Relaxed structures from a DFT study of atomic Cl adsorbed on N-terminated ε-TaN(10-11)

They can include metastable forms and reference structures, such as a clean host or a free molecule. Learned potentials proposed many of the starting structures, and made any amorphous part.

A slab (ClN48Ta48), relaxed in rev-vdW-DF2 with the first 56 atoms held:
97
Lattice="10.7408 0 0 0 10.4199 0 0 0 22.5" pbc="T T F"
N 3.712 1.023 6
N 9.083 3.628 6
N 3.712 6.233 6
N 9.083 8.838 6
Ta 5.541 0 6.553
Ta 0.17 2.605 6.553
Ta 5.541 5.21 6.553
Ta 0.17 7.815 6.553
Ta 2.224 0 6.961
N 7.594 0.559 6.961
Ta 7.594 2.605 6.961
N 2.224 3.164 6.961
Ta 2.224 5.21 6.961
N 7.594 5.769 6.961
Ta 7.594 7.815 6.961
N 2.224 8.374 6.961
Ta 9.648 0 7.369
Ta 4.277 2.605 7.369
Ta 9.648 5.21 7.369
Ta 4.277 7.815 7.369
N 0.735 1.023 7.922
N 6.106 3.628 7.922
N 0.735 6.233 7.922
N 6.106 8.838 7.922
N 5.292 1.023 8.447
N 10.662 3.628 8.447
N 5.292 6.233 8.447
N 10.662 8.838 8.447
Ta 7.12 0 9
Ta 1.75 2.605 9
Ta 7.12 5.21 9
Ta 1.75 7.815 9
Ta 3.803 0 9.408
N 9.174 0.559 9.408
Ta 9.174 2.605 9.408
N 3.803 3.164 9.408
Ta 3.803 5.21 9.408
N 9.174 5.769 9.408
Ta 9.174 7.815 9.408
N 3.803 8.374 9.408
Ta 0.486 0 9.816
Ta 5.857 2.605 9.816
Ta 0.486 5.21 9.816
Ta 5.857 7.815 9.816
N 2.315 1.023 10.369
N 7.685 3.628 10.369
N 2.315 6.233 10.369
N 7.685 8.838 10.369
N 6.872 1.023 10.894
N 1.501 3.628 10.894
N 6.872 6.233 10.894
N 1.501 8.838 10.894
Ta 8.7 0 11.447
Ta 3.33 2.605 11.447
Ta 8.7 5.21 11.447
Ta 3.33 7.815 11.447
N 5.379 3.16 11.84
Ta 0.015 7.807 11.844
Ta 5.392 10.401 11.848
N 0.009 0.556 11.857
Ta 0.024 2.596 11.859
Ta 5.382 5.205 11.854
N 0.018 5.766 11.861
N 5.381 8.362 11.857
Ta 2.064 0 12.27
Ta 7.436 2.603 12.266
Ta 2.073 5.208 12.273
Ta 7.436 7.809 12.264
N 3.905 1.014 12.787
N 9.271 3.627 12.794
N 3.893 6.245 12.798
N 9.272 8.839 12.793
N 8.412 0.996 13.341
N 8.413 6.21 13.331
N 3.038 8.815 13.329
N 3.068 3.581 13.371
Ta 10.352 0.028 13.938
Ta 5.006 2.6 13.894
Ta 10.35 5.241 13.939
Ta 4.971 7.822 13.933
N 1.645 0.601 14.334
Ta 1.478 2.607 14.328
N 7.01 3.199 14.321
Ta 6.857 5.209 14.256
N 1.606 5.835 14.276
Ta 1.484 7.827 14.261
N 6.999 8.394 14.319
Ta 6.864 10.404 14.265
Ta 3.743 0.01 14.586
Ta 9.098 2.639 14.594
Ta 9.095 7.851 14.594
Ta 3.716 5.205 14.655
N 5.372 0.988 15.149
N 10.691 3.619 15.17
N 5.368 6.17 15.157
N 10.733 8.805 15.158
Cl 2.834 3.788 16.461

A slab (ClN48Ta48), relaxed in rev-vdW-DF2 with the first 56 atoms held:
97
Lattice="10.7408 0 0 0 10.4199 0 0 0 22.5" pbc="T T F"
N 3.712 1.023 6
N 9.083 3.628 6
N 3.712 6.233 6
N 9.083 8.838 6
Ta 5.541 0 6.553
Ta 0.17 2.605 6.553
Ta 5.541 5.21 6.553
Ta 0.17 7.815 6.553
Ta 2.224 0 6.961
N 7.594 0.559 6.961
Ta 7.594 2.605 6.961
N 2.224 3.164 6.961
Ta 2.224 5.21 6.961
N 7.594 5.769 6.961
Ta 7.594 7.815 6.961
N 2.224 8.374 6.961
Ta 9.648 0 7.369
Ta 4.277 2.605 7.369
Ta 9.648 5.21 7.369
Ta 4.277 7.815 7.369
N 0.735 1.023 7.922
N 6.106 3.628 7.922
N 0.735 6.233 7.922
N 6.106 8.838 7.922
N 5.292 1.023 8.447
N 10.662 3.628 8.447
N 5.292 6.233 8.447
N 10.662 8.838 8.447
Ta 7.12 0 9
Ta 1.75 2.605 9
Ta 7.12 5.21 9
Ta 1.75 7.815 9
Ta 3.803 0 9.408
N 9.174 0.559 9.408
Ta 9.174 2.605 9.408
N 3.803 3.164 9.408
Ta 3.803 5.21 9.408
N 9.174 5.769 9.408
Ta 9.174 7.815 9.408
N 3.803 8.374 9.408
Ta 0.486 0 9.816
Ta 5.857 2.605 9.816
Ta 0.486 5.21 9.816
Ta 5.857 7.815 9.816
N 2.315 1.023 10.369
N 7.685 3.628 10.369
N 2.315 6.233 10.369
N 7.685 8.838 10.369
N 6.872 1.023 10.894
N 1.501 3.628 10.894
N 6.872 6.233 10.894
N 1.501 8.838 10.894
Ta 8.7 0 11.447
Ta 3.33 2.605 11.447
Ta 8.7 5.21 11.447
Ta 3.33 7.815 11.447
Ta 0.022 2.586 11.848
N 0.009 5.765 11.84
Ta 5.385 10.412 11.844
N 0.011 0.547 11.857
N 5.38 3.161 11.857
Ta 5.394 5.201 11.859
Ta 0.012 7.81 11.854
N 5.388 8.371 11.861
Ta 7.435 2.605 12.271
Ta 2.065 5.208 12.266
Ta 7.444 7.813 12.273
Ta 2.065 10.414 12.264
N 3.901 1.024 12.793
N 9.276 3.619 12.787
N 3.9 6.232 12.794
N 9.263 8.849 12.798
N 8.408 1 13.329
N 3.042 3.6 13.341
N 3.043 8.815 13.331
N 8.438 6.186 13.372
Ta 10.341 0.007 13.933
Ta 4.982 2.632 13.938
Ta 10.377 5.205 13.893
Ta 4.979 7.846 13.939
Ta 6.855 0.012 14.262
N 1.628 0.579 14.319
Ta 1.494 2.589 14.265
N 7.015 3.206 14.334
Ta 6.848 5.212 14.329
N 1.639 5.804 14.321
Ta 1.487 7.814 14.256
N 6.976 8.44 14.276
Ta 3.725 0.036 14.594
Ta 9.113 2.615 14.586
Ta 3.727 5.244 14.593
Ta 9.085 7.81 14.655
N 0.002 3.592 15.149
N 5.363 0.989 15.158
N 5.32 6.223 15.17
N 10.739 8.774 15.157
Cl 8.201 6.39 16.46
